Relaxed structures: amorphous La50Al40Hf10 oxynitride with 31% N

A learned potential made each cell by melting and quenching, and DFT then relaxed it at 0 K.

A cell of the glass, with its volume free (Al18Hf4La22N18O41), relaxed in r2SCAN+rVV10:
103
Lattice="11.6271 0 0 0 11.6271 0 0 0 11.6271" pbc="T T T"
O 11.61 9.568 0.053
N 11.357 2.35 0.327
O 2.465 3.364 0.285
O 6.754 6.846 0.416
Al 10.135 1.029 0.52
La 4.73 2.374 0.504
La 11.054 4.934 0.509
O 8.435 1.466 0.584
La 2.008 8.35 0.572
Al 1.414 2.015 0.972
O 8.752 4.517 0.957
N 2.57 0.587 1.084
Al 7.828 3.042 1.128
N 4.25 9.331 1.173
O 7.897 9.671 1.303
N 1.564 5.881 1.401
La 10.225 9.254 1.671
O 5.213 0.496 1.82
Al 2.403 4.338 1.839
O 10.11 0.007 1.917
O 10.343 6.865 1.884
Al 3.806 11 1.885
La 8.121 6.304 2.328
O 3.958 3.747 2.441
La 7.332 11.625 2.41
O 1.335 2.936 2.601
O 1.028 8.983 2.713
N 7.104 2.836 2.774
La 4.726 8.149 3.214
Al 10.225 0.442 3.607
La 0.637 6.767 3.616
N 3.295 10.803 3.692
O 6.368 6.671 3.815
N 10.115 2.229 3.947
Al 1.536 10.207 3.867
Al 0.157 3.005 4.037
La 5.501 4.412 4.02
O 6.074 9.992 4.028
La 3.082 1.672 4.069
Al 8.439 3.078 4.063
O 3.195 6.399 4.115
O 0.035 11.186 4.113
O 0.204 4.709 4.4
O 8.495 4.842 4.359
N 8.976 10.905 4.463
O 10.285 7.9 4.782
Al 4.582 10.549 5.143
Al 7.388 10.228 5.228
Hf 10.564 9.75 5.353
N 1.124 2.278 5.49
N 4.157 3.186 5.483
O 1.121 9.432 5.473
O 7.826 2.441 5.639
Al 3.243 7.124 5.726
N 4.047 8.761 5.731
O 6.206 11.468 5.943
La 2.105 4.476 6.026
La 8.761 6.356 6.073
O 1.53 6.821 6.172
N 7.667 8.978 6.529
Al 2.601 9.719 6.535
N 3.467 11.36 6.509
Al 7.137 1.188 6.602
La 10.214 1.864 6.589
O 4.148 6.008 6.76
O 8.52 0.322 7.398
La 5.759 7.652 7.412
N 10.545 9.554 7.383
La 2.228 1.436 7.509
Hf 0.324 7.885 7.455
La 5.212 3.941 7.65
N 10.478 6.159 7.706
O 7.034 5.645 7.76
O 6.276 1.787 8.02
O 0.012 0.94 8.071
O 2.798 3.668 8.139
N 1.937 9.008 8.054
Hf 8.555 9.86 8.085
La 5.115 11.215 8.484
N 9.745 2.982 8.751
Al 10.424 4.693 8.883
N 4.973 8.948 9.137
Al 9.919 7.169 9.268
O 8.517 8.213 9.308
Al 3.169 8.75 9.381
O 11.487 7.915 9.46
O 7.295 10.798 9.508
La 0.224 10.383 9.558
La 8.006 1.444 9.74
Hf 11.437 2.14 9.832
O 0.299 4.205 9.786
O 4.926 4.669 9.894
O 1.579 1.056 10.022
La 2.674 5.021 10.093
O 9.657 5.702 10.217
O 4.347 0.784 10.326
O 2.81 7.288 10.279
O 10.196 0.485 10.429
La 7.146 5.34 10.406
O 2.549 10.131 10.404
Al 2.802 0.163 10.934
O 6.798 3.156 11.277
La 6.231 9.033 11.329

A cell of the glass, with its volume free (Al17Hf5La21N18O40), relaxed in r2SCAN+rVV10:
101
Lattice="11.4125 0 0 0 11.4125 0 0 0 11.4125" pbc="T T T"
N 5.549 6.475 0.064
La 6.745 1.611 0.213
O 1.655 2.913 0.449
La 9.699 6.4 0.445
La 2.758 0.731 0.539
La 10.549 1.624 0.527
Al 6.338 4.794 0.455
Hf 0.242 9.633 0.475
O 9.539 3.824 0.659
N 9.909 10.502 0.836
Al 6.83 7.451 0.928
O 7.625 5.918 1.472
O 0.578 6.126 1.468
La 3.79 8.244 1.496
N 6.279 3.431 1.709
O 6.232 8.791 1.881
N 1.464 9.019 2.007
O 0.903 0.337 2.109
O 4.301 11.127 2.311
La 2.214 4.207 2.378
O 9.174 1.505 2.691
La 8.403 3.949 2.703
O 7.044 11.386 2.684
Al 5.763 10.231 2.784
O 10.037 7.768 2.883
La 9.097 9.908 2.917
N 2.965 6.481 3.075
Hf 1.047 7.268 3.167
N 3.701 2.486 3.308
Al 5.409 3.216 3.29
Al 1.285 10.279 3.34
Al 3.81 0.721 3.716
Al 7.819 1.058 3.884
O 0.601 3.621 3.906
La 11.318 1.417 4.086
O 5.532 4.814 4.11
O 6.73 2.409 4.287
O 5.241 9.505 4.274
O 2.33 11.348 4.321
Al 4.171 5.947 4.379
O 11.176 10.437 4.362
O 11.381 6.346 4.62
Al 9.539 7.256 4.557
O 1.606 8.757 4.608
O 8.907 5.563 4.672
O 7.871 8.186 4.729
O 9.448 2.96 4.869
Hf 10.654 4.571 5.214
Al 6.182 8.376 5.243
N 8.316 11.388 5.319
O 4.515 0.623 5.359
O 3.198 4.857 5.401
O 4.879 7.169 5.499
Al 0.296 9.234 5.75
La 2.941 2.66 5.942
La 7.08 4.363 6.023
N 10.165 8.302 5.989
La 3.441 9.833 5.989
N 0.545 1.923 6.505
Hf 8.625 9.532 6.554
O 6.516 9.283 6.745
La 9.432 1.516 6.785
La 6.113 0.613 6.929
N 10.395 4.593 7.223
N 1.317 9.532 7.289
O 7.628 2.579 7.509
La 3.711 5.741 7.466
Al 0.267 3.367 7.687
N 4.728 2.587 7.762
O 9.7 10.849 7.825
O 1.858 4.085 7.864
N 6.045 5.294 7.855
La 0.782 0.265 8.332
La 10.562 6.963 8.262
O 8.668 8.412 8.303
N 3.995 11.023 8.271
Al 3.926 1.404 8.884
Al 5.457 3.883 9.007
O 4.305 7.451 8.958
La 6.81 7.254 9.082
O 11.206 2.592 9.236
La 2.474 8.941 9.443
O 2.346 1.763 9.49
La 8.884 3.681 9.472
O 8.972 5.982 9.627
N 3.788 4.601 9.823
O 6.622 10.528 9.757
Al 4.929 10.733 9.882
Hf 1.922 3.758 9.959
La 8.805 10.132 10.105
O 0.626 5.324 10.162
N 6.67 3.688 10.393
Al 4.081 6.307 10.442
O 4.748 1.051 10.478
O 8.794 1.296 10.527
N 11.344 8.05 10.603
O 1.1 10.939 10.637
N 2.725 7.231 11.148
O 3.88 9.953 11.054
Al 1.067 6.66 11.225
O 8.016 8.097 11.237

A cell of the glass, with its volume free (Al16Hf4La21N17O38), relaxed in r2SCAN+rVV10:
96
Lattice="11.2693 0 0 0 11.2693 0 0 0 11.2693" pbc="T T T"
N 0.404 3.784 0.241
La 9.262 2.929 0.283
La 3.245 3.884 0.445
La 7.892 7.065 0.416
O 7.952 0.888 0.53
O 4.747 7.515 0.54
O 0.185 8.887 0.505
O 7.189 4.292 0.642
La 4.616 0.527 0.692
Al 8.411 10.517 1.11
La 2.474 8.361 1.215
N 2.068 1.603 1.446
O 10.083 6.087 1.372
O 10.023 10.681 1.796
N 5.495 2.245 2.1
Al 6.137 3.971 2.084
O 4.689 5.035 2.128
Al 5.03 6.749 2.096
Hf 0.768 2.98 2.156
Al 11.033 9.188 2.224
O 6.676 7.097 2.528
N 7.328 10.279 2.546
N 10.229 2.081 2.632
O 1.891 4.565 2.642
O 0.814 7.683 2.837
Al 10.647 6.628 2.949
Al 2.125 0.496 2.957
La 7.68 1.482 3.043
N 3.848 11.136 3.01
O 9.651 8.265 3.054
N 0.891 10.429 3.08
O 3.882 7.512 3.236
Al 10.615 0.291 3.288
Al 4.66 1.511 3.589
O 7.035 4.182 3.582
Al 8.569 9.575 3.732
La 5.534 9.464 3.751
O 1.278 1.775 4.181
La 3.031 5.198 4.321
N 10.302 5.457 4.264
La 7.892 6.226 4.439
O 5.989 0.757 4.554
N 9.419 10.994 4.619
N 3.906 2.842 4.68
La 2.104 8.949 4.681
O 7.627 8.663 4.952
La 10.267 2.977 5.117
Al 2.575 1.859 5.441
O 8.081 2.457 5.511
O 2.679 0.054 5.693
O 1.593 6.688 5.732
La 5.969 3.447 5.83
Al 11.227 5.865 5.805
O 4.559 9.24 6.01
O 6.25 5.825 6.064
La 7.439 0.302 6.299
O 0.478 4.271 6.394
O 0.804 9.258 6.434
La 9.619 8.978 6.689
Al 4.01 10.738 6.7
N 9.932 6.693 6.888
O 5.114 0.731 7.225
O 2.309 2.191 7.152
O 10.462 1.798 7.26
La 6.013 7.753 7.513
La 0.83 0.016 7.568
N 7.582 9.497 7.724
O 4.839 3.407 7.885
La 1.401 7.665 8.201
O 3.14 10.705 8.267
O 7.671 1.566 8.37
Hf 3.873 1.776 8.512
Al 9.292 2.148 8.541
La 0.681 3.397 8.586
Hf 9.372 5.89 8.672
N 3.773 7.944 9.008
N 11.145 9.559 8.981
N 9.197 3.909 9.073
O 0.324 5.652 9.08
O 7.429 6.3 9.213
O 2.053 1.67 9.626
La 6.403 3.994 9.557
Al 3.768 9.687 9.603
La 7.428 10.813 9.622
O 10.237 1.442 9.907
O 5.266 10.439 10.097
O 4.679 2.272 10.324
O 4.581 5.158 10.259
O 9.944 7.057 10.259
Al 3.899 6.748 10.395
Al 10.255 8.841 10.417
O 2.774 10.169 11.02
La 0.785 0.287 11.093
N 8.577 9.258 11.085
Hf 0.268 5.794 11.16
N 2.201 6.384 11.184

A cell of the glass, with its volume free (Al17Hf4La21N18O38), relaxed in r2SCAN+rVV10:
98
Lattice="11.2129 0 0 0 11.2129 0 0 0 11.2129" pbc="T T T"
N 2.674 5.658 0.036
O 6.007 5.496 0.134
N 1.815 2.796 0.33
Al 11.116 2.801 0.331
O 8.306 7.443 0.533
Al 0.448 11.113 0.63
Hf 4.444 6.355 0.928
O 7.353 2.919 1.121
N 1.551 8.291 1.059
O 10.367 10.008 1.127
La 8.616 4.918 1.304
La 3.241 9.73 1.553
Hf 5.347 3.068 1.726
O 6.646 10.473 1.669
N 3.924 1.437 1.832
La 8.851 0.396 1.997
Al 2.172 1.971 1.984
O 10.483 3.128 2.008
La 1.202 5.094 2.03
O 10.521 6.454 1.988
O 1.183 0.447 2.188
O 4.193 4.752 2.294
O 4.79 7.827 2.294
La 7.261 8.222 2.429
O 7.521 6.025 2.903
La 0.064 8.329 3.096
O 1.76 2.951 3.391
O 9.032 9.645 3.457
N 5.73 2.597 3.67
Al 10.091 2.913 3.739
O 8.462 3.539 3.733
O 1.578 6.505 3.742
La 5.247 0.323 3.854
O 2.896 9.832 4.13
O 10.105 1.203 4.306
La 3.889 6.862 4.315
Al 7.202 2.769 4.738
La 3.755 3.564 4.671
La 1.358 0.797 4.763
O 7.49 1.023 4.963
La 8.121 5.725 5.021
O 7.334 8.087 4.958
O 10.742 3.836 5.068
O 5.545 5.409 5.091
Al 8.909 8.951 5.1
O 3.563 1.316 5.274
N 10.168 7.59 5.286
Al 9.03 0.638 5.771
La 0.579 5.849 5.814
O 2.77 5.396 6.015
O 5.123 10.503 5.973
O 4.406 7.968 6.133
Hf 3.09 9.639 6.201
N 7.296 3.721 6.365
O 1.883 7.97 6.433
N 8.885 10.131 6.526
Al 10.71 3.098 6.726
Al 5.756 4.735 6.715
N 1.34 10.647 6.727
O 1.209 2.579 6.837
La 6.332 8.827 6.932
N 4.421 3.48 7.148
N 9.521 1.789 7.216
La 11.102 8.722 7.403
La 4.997 1.175 7.473
O 10.441 4.564 7.638
Al 2.664 3.155 7.697
Al 8.072 2.944 7.859
La 3.269 6.797 7.938
N 5.774 6.081 8.031
O 3.939 9.559 8.176
O 6.987 1.689 8.605
La 0.962 0.644 8.684
N 3.055 1.723 8.849
O 2.294 4.489 8.784
La 8.661 11.113 8.875
O 9.455 6.63 9.214
Al 9.796 4.841 9.276
O 1.304 7.544 9.333
O 10.591 9.934 9.333
La 4.766 4.332 9.515
N 8.209 3.822 9.566
N 6.629 9.542 9.57
Al 4.725 9.361 9.72
La 7.201 6.939 9.751
Al 1.613 4.387 10.401
Al 7.195 2.456 10.519
N 4.118 7.913 10.648
N 10.981 4.429 10.669
Hf 3.532 1.384 10.826
N 5.282 2.512 10.783
Al 2.297 7.468 10.794
O 4.661 10.803 10.831
La 10.519 7.976 10.941
O 1.933 11.066 10.871
O 7.704 0.716 10.951
O 10.602 1.176 11.142
Al 6.448 10.698 11.113

A cell of the glass, with its volume free (Al18Hf4La22N18O41), relaxed in r2SCAN+rVV10:
103
Lattice="11.4693 0 0 0 11.4693 0 0 0 11.4693" pbc="T T T"
O 6.054 5.786 0.219
N 0.521 9.655 0.328
La 2.871 8.539 0.491
O 7.815 1.486 0.615
O 1.753 6.348 0.614
Hf 2.818 0.977 0.72
O 10.473 3.126 0.705
N 2.329 3.199 0.671
La 7.343 8.567 1.201
O 8.115 4.087 1.309
O 8.936 6.712 1.408
Al 8.979 2.582 1.457
N 9.246 10.584 1.483
Al 11.079 10.815 1.496
O 0.776 0.719 1.579
O 5.029 7.864 1.614
O 5.39 3.284 1.653
O 3.474 10.684 1.719
Al 5.282 6.071 1.771
Al 3.668 3.5 1.98
La 5.71 0.88 2.18
La 10.904 7.968 2.184
Al 8.164 5.439 2.413
Al 2.004 6.193 2.424
La 0.524 2.934 2.52
N 3.72 5.332 2.508
O 0.424 5.373 2.687
N 1.989 8.092 2.804
N 3.269 1.897 2.892
O 9.731 2.03 2.942
O 6.574 5.927 2.975
N 6.57 10.195 2.993
O 11.272 10.153 3.21
Al 8.486 10.304 3.221
O 8.773 8.536 3.31
La 1.917 10.846 3.534
La 4.618 9.026 3.628
O 8.929 5.173 3.988
O 7.222 1.885 4.098
Al 3.893 5.797 4.299
Al 8.938 1.407 4.375
Al 1.448 7.774 4.567
O 11.105 7.617 4.718
N 2.168 6.142 4.779
N 8.785 11.112 4.834
O 4.873 7.144 4.924
O 4.019 11.125 4.901
O 0.909 3.034 4.976
La 11.192 5.165 5.044
La 6.582 3.886 5.145
La 3.199 2.046 5.219
La 8.474 7.2 5.19
O 4.02 4.387 5.425
O 1.797 9.195 5.501
La 6.4 11.296 5.714
O 1.071 0.46 5.755
O 9.817 2.05 5.769
La 10.693 9.949 5.804
O 5.354 1.963 6.05
Al 0.097 1.93 6.145
Al 2.575 5.316 6.352
O 7.002 5.89 6.446
O 8.923 8.725 6.872
O 9.624 5.348 6.982
O 5.236 9.626 7.107
N 0.986 5.378 7.173
La 2.8 10.416 7.169
La 5.402 7.359 7.303
O 7.089 3.261 7.469
O 3.632 5.885 7.647
Al 5.647 2.079 7.798
N 11.425 2.356 7.915
O 6.779 0.654 8.11
O 4.127 0.572 8.172
La 8.978 1.686 8.163
Hf 11.096 4.311 8.227
Hf 7.998 5.066 8.184
O 11.344 10.029 8.214
Al 4.243 4.769 8.925
N 4.535 3.001 8.983
O 5.91 5.379 8.999
La 1.531 6.836 9.073
La 9.338 8.693 9.143
N 9.2 3.785 9.301
N 2.542 9.195 9.452
La 5.562 10.459 9.499
Al 3.673 1.5 9.629
N 8.161 6.61 9.628
O 5.633 8.122 9.808
O 10.922 7.312 9.867
Hf 0.978 10.347 9.929
N 0.559 4.594 10.04
O 9.774 0.481 10.212
N 2.038 0.699 10.235
O 3.307 5.424 10.224
Al 6.419 6.605 10.186
La 0.139 2.152 10.436
O 7.557 10.17 10.751
La 6.246 3.305 11.095
La 9.887 5.41 11.066
N 4.689 1.058 11.208
Al 2.003 4.763 11.206
Al 8.614 11.433 11.454

A cell of the glass, with its volume free (Al17Hf5La21N18O40), relaxed in r2SCAN+rVV10:
101
Lattice="11.5603 0 0 0 11.5603 0 0 0 11.5603" pbc="T T T"
N 10.459 5.324 0.006
O 0.582 8.849 0.061
La 10.931 2.821 0.168
La 7.402 5.935 0.23
Al 8.1 9.287 0.333
O 4.467 1.301 0.448
Al 2.114 7.898 0.399
Al 8.888 0.54 0.667
Hf 10.873 7.278 0.681
La 5.122 10.719 0.682
O 3.842 8.389 0.924
La 6.347 2.575 1.189
O 10.516 0.636 1.376
N 1.284 6.565 1.391
O 7.354 0.426 1.573
La 3.367 4.786 1.578
O 8.095 4.498 1.945
N 7.354 8.884 1.945
O 5.587 5.598 1.974
O 0.085 3.025 2.404
O 4.33 3.065 2.649
N 10.149 7.406 2.575
La 10.32 4.844 2.926
Al 8.392 7.796 2.932
O 5.035 10.398 2.961
Al 6.878 5.038 3.134
La 5.069 7.861 3.121
Al 1.439 6.842 3.231
La 11.249 0.898 3.51
O 3.128 6.302 3.462
La 7.492 10.916 3.661
O 1.078 8.463 3.831
N 7.371 6.592 3.918
O 9.081 1.424 4.118
Al 5.074 2.715 4.18
N 6.715 3.554 4.214
O 0.543 5.742 4.41
O 8.711 8.8 4.435
Hf 10.761 8.629 4.473
O 5.533 1.025 4.587
Hf 4.231 10.974 4.695
N 2.384 0.151 4.926
O 3.62 8.97 4.888
Al 8.308 2.761 4.961
O 9.438 4.183 5.021
N 10.834 10.538 5.138
Al 7.509 7.787 5.314
N 6.186 9.043 5.349
O 4.01 3.2 5.523
La 3.121 5.407 5.739
N 5.074 6.436 6
La 1.687 9.649 6.084
O 7.914 11.281 6.133
Al 4.664 8.201 6.175
La 2.004 2.028 6.279
La 6.914 5.013 6.283
O 11.267 7.826 6.254
La 10.807 5.389 6.477
Al 6.61 10.238 6.61
O 7.858 2.68 6.687
O 8.223 6.977 6.706
O 4.944 11.015 6.767
Hf 9.79 11.245 6.88
La 5.585 1.75 7.12
O 11.263 1.107 7.181
O 0.542 3.647 7.442
N 3.647 8.71 7.585
O 3.343 1.653 7.972
O 2.778 5.329 7.999
Al 11.105 8.239 8.007
O 5.873 3.911 8.077
O 9.778 9.504 8.058
N 6.627 9.683 8.298
Al 11.293 2.386 8.444
Al 4.755 9.984 8.395
N 0.904 9.331 8.539
O 9.115 0.542 8.682
N 10.762 6.567 8.718
La 8.011 7.819 8.889
Al 2.567 8.779 9.079
La 7.797 2.908 9.317
O 10.228 3.591 9.279
N 6.228 1.037 9.443
La 4.674 5.231 9.392
O 8.168 5.454 9.506
Hf 7.522 11.093 9.552
La 1.359 5.495 9.672
Al 9.907 5.335 9.796
O 0.538 1.623 9.897
N 3.865 9.926 10.033
La 3.234 1.666 10.201
La 11.225 10.666 10.186
N 2.789 7.316 10.29
O 5.758 7.111 10.354
Al 4.419 8.212 10.737
O 2.918 3.995 10.816
O 6.674 9.652 10.906
O 6.194 4.048 11.01
N 9.044 10.681 11.117
O 9.018 7.862 11.253
O 8.695 2.159 11.502
